Relaxed surfaces of LiTeBO5 (P-1)

Miller indices refer to the conventional cell with roughly a = 5.0 Å, b = 5.1 Å, c = 6.9 Å, alpha = 106.6°, beta = 106.6°, gamma = 103.7°. A slab's termination, or an adsorbate's site, needn't be the most stable one. Unless it was free, the lattice is the bulk crystal's, which may come from another functional.

A (100) slab (6 B, 6 Li, 30 O and 6 Te atoms), relaxed in r2SCAN:
48
Lattice="5.1071 0 0 -2.1863 6.6355 0 0 0 26.9428" pbc="T T F"
O -0.928 5.785 7.163
Li 2.789 4.523 7.37
O 2.308 2.296 7.519
O -0.46 2.309 7.622
B 3.481 1.618 7.849
O 1.051 4.367 8.335
O 3.514 0.362 8.379
Te -0.183 5.83 8.809
Te 0.963 2.545 8.916
O 0.918 0.705 9.414
O 3.482 4.729 9.48
O 2.42 2.682 10.143
O -0.267 2.862 10.302
Li 2.429 6.388 10.346
B 3.579 3.594 10.385
O 0.62 5.719 10.565
O 3.336 4.021 11.78
Li 1.925 2.558 12.032
B 0.501 6.22 11.967
O 3.978 0.337 12.101
O 1.537 0.49 12.125
O 0.221 2.486 12.957
O 0.495 5.135 12.956
Te 0.182 0.632 13.471
Te -0.911 3.95 13.471
O 2.79 2.765 13.987
O 3.064 5.413 13.986
O 3.934 0.774 14.818
O 1.493 0.927 14.842
Li 1.36 5.341 14.911
B 2.784 1.679 14.976
O -0.051 3.878 15.163
O 2.665 2.18 16.378
Li 0.856 1.511 16.597
B -0.295 4.306 16.557
O -1.555 5.038 16.641
O 0.865 5.217 16.8
O 4.553 0.558 17.529
O -0.197 3.17 17.462
Te 2.322 5.354 18.027
Te 3.468 2.07 18.134
O 1.957 0.901 18.563
O 2.234 3.532 18.608
B -0.196 6.281 19.094
O -1.362 5.59 19.321
O 0.977 5.603 19.424
Li 0.496 3.377 19.573
O 4.213 2.114 19.78
